Relaxed point defects in AlNb2 (P42/mnm)

Each is one defect in a periodic cell, named by the atoms that it adds and removes. Nearby atoms may have rearranged, and its site needn't be the most stable one. Unless it was free, the lattice is the bulk crystal's, which may come from another functional.

One interstitial O atom (Al10Nb20O), relaxed in r2SCAN with the lattice free:
31
Lattice="0 0 5.2263 9.9828 -0.1161 10.4526 -0.1162 9.9828 10.4526" pbc="T T T"
Nb 1.794 1.809 3.897
Nb 1.794 1.809 6.548
Nb 6.246 0.262 7.836
Al 4.316 2.278 7.836
Al 2.377 4.265 7.836
Nb 0.372 6.329 7.836
Al 7.348 0.579 10.449
Nb 4.634 1.198 10.449
Nb 3.959 3.862 10.449
Nb 1.269 4.685 10.449
Al 0.537 7.42 10.449
Nb 6.796 3.095 11.745
Nb 3.252 6.639 11.709
Nb 8.846 1.045 13.062
Al 5.003 4.888 13.062
O 2.153 7.738 13.062
Nb 0.713 9.178 13.062
Nb 6.796 3.095 14.379
Nb 3.252 6.639 14.415
Al 9.956 -0.065 15.675
Al 9.312 2.543 15.675
Nb 8.693 5.257 15.675
Nb 6.029 5.932 15.675
Nb 5.206 8.622 15.675
Al 2.471 9.354 15.675
Nb 9.629 3.645 18.288
Al 7.613 5.575 18.288
Al 5.626 7.514 18.288
Nb 3.562 9.519 18.288
Nb 8.082 8.097 19.576
Nb 8.082 8.097 22.227
